Computed properties of SrPtPoO6 (P312)

The starting structure is a guess, made by putting other elements into another crystal's structure, with its cell estimated from like compounds, by learned potentials and a fit to DFT's volumes.

Method
Our DFT code relaxed the cell in HSE06, with our DFT code's soft PAW datasets, plane waves to 600 eV, Gaussian smearing of 0.02 eV. A copy was also relaxed with r2SCAN (our DFT code) and the machine-learned potential PET-MAD-S 1.6.

Computing times, on virtual CPUs of a shared AMD EPYC server
Method | k-points | One run
HSE06 (our DFT code) | 6×6×5 | 58 s on 6 CPUs
HSE06 (VASP) | 3×3×3 | not given
r2SCAN (our DFT code) | 6×6×5 | 49 s on 1 CPU
rMS-RPBEl (VASP) | 6×6×5 | not given
r2SCAN+D3(BJ) (our DFT code) | 6×6×5 | 32 s on 1 CPU
HISS (our DFT code) | 3×3×3 | 64 s on 1 CPU
PET-MAD-S 1.6 | n/a | under 1 s on 1 CPU
One run is the wall time to compute the 9-atom cell from scratch, at fixed geometry with those k-points, plus any analysis of its bands, orbitals and charges, which differs between methods. Semilocal runs correct the energies, forces and stresses of HSE06 (VASP) for a coarse k-mesh, and a single run's time leaves them out.

Spin-orbit coupling is left out of the properties listed below, though the crystal holds Pt. Spin-orbit coupling splits the 6p bands of Po by 2 eV or more, so the gaps, masses and densities of states of a method without it are rough.

Structure
data_SrPtPoO6
_symmetry_space_group_name_H-M 'P312'
_symmetry_Int_Tables_number 149
_cell_length_a 5.346
_cell_length_b 5.346
_cell_length_c 5.406
_cell_angle_alpha 90
_cell_angle_beta 90
_cell_angle_gamma 120
loop_
_atom_site_label
_atom_site_fract_x
_atom_site_fract_y
_atom_site_fract_z
O1 0.0097 0.6386 0.297
Sr1 0 0 0
Pt1 0.3333 0.6667 0.5
Po1 0.6667 0.3333 0.5

Properties
Property | Method and value
Band gap (eV) | HSE06 gives 2.56, r2SCAN gives 1.30
Formation energy (eV/atom) | HSE06 gives −1.202, r2SCAN gives −1.366
Volume per atom (Å³) | HSE06 gives 14.87, r2SCAN gives 15.00, PET-MAD-S 1.6 gives 14.99
Bulk modulus (GPa) | PET-MAD-S 1.6 gives 97
Harmonic-mean electron mass (m_e) | r2SCAN gives 1.026
Shear modulus (GPa) | PET-MAD-S 1.6 gives 43

In HSE06 the gap is indirect. The hybrid HISS in our DFT code disagrees on the band gap, giving 3.26 eV.

Stability
At 0 K, PBEsol in our DFT code finds no imaginary vibration at the zone centre.